Relaxed surfaces of Ti3C2In (P63/mmc)

Miller indices refer to the conventional cell with roughly a = 3.1 Å, c = 19.0 Å. A slab's termination, or an adsorbate's site, needn't be the most stable one. Unless it was free, the lattice is the bulk crystal's, which may come from another functional.

A (0001) slab (4 C, 2 In and 6 Ti atoms), relaxed in r2SCAN with the first 5 atoms held:
12
Lattice="3.1178 0 0 -1.5589 2.7001 0 0 0 31.3381" pbc="T T F"
Ti 0 1.8 12.008
In 0 0 14.449
Ti 0 1.8 16.889
C 1.559 0.9 17.926
Ti 0 0 19.218
Ti 1.559 0.9 7.375
C 0 1.8 8.361
Ti 0 0 9.69
C 1.559 0.9 10.971
C 0 1.8 20.505
Ti 1.559 0.9 21.548
In 0 0 24

A (10-10) slab (16 C, 8 In and 24 Ti atoms), relaxed in r2SCAN with the first 24 atoms held:
48
Lattice="3.1178 0 0 0 19.079 0 0 0 28.2006" pbc="T T F"
C 1.559 1.293 11.85
C 1.559 8.247 11.85
Ti 1.559 11.868 11.85
Ti 1.559 16.75 11.85
Ti 0 0 12.75
In 0 4.77 12.75
Ti 0 9.539 12.75
In 0 14.309 12.75
Ti 1.559 2.329 13.65
Ti 1.559 7.211 13.65
C 1.559 10.832 13.65
C 1.559 17.786 13.65
C 0 1.293 14.55
C 0 8.247 14.55
Ti 0 11.868 14.55
Ti 0 16.75 14.55
Ti 1.559 0 15.45
In 1.559 4.77 15.45
Ti 1.559 9.539 15.45
In 1.559 14.309 15.45
Ti 0 2.329 16.35
Ti 0 7.211 16.35
C 0 10.832 16.35
C 0 17.786 16.35
In 0 4.77 7.313
Ti 1.559 2.317 8.389
Ti 1.559 7.223 8.389
C 0 1.245 9.129
C 0 8.295 9.129
In 1.559 4.77 10.011
Ti 1.559 0.027 10.192
Ti 1.559 9.513 10.192
C 0 10.846 10.941
C 0 17.772 10.941
Ti 0 2.36 10.959
Ti 0 7.18 10.959
Ti 1.559 11.899 17.242
Ti 1.559 16.719 17.242
C 1.559 1.307 17.259
C 1.559 8.233 17.259
Ti 0 9.566 18.009
Ti 0 19.052 18.009
In 0 14.309 18.189
C 1.559 10.784 19.072
C 1.559 17.834 19.072
Ti 0 11.856 19.811
Ti 0 16.762 19.811
In 1.559 14.309 20.887
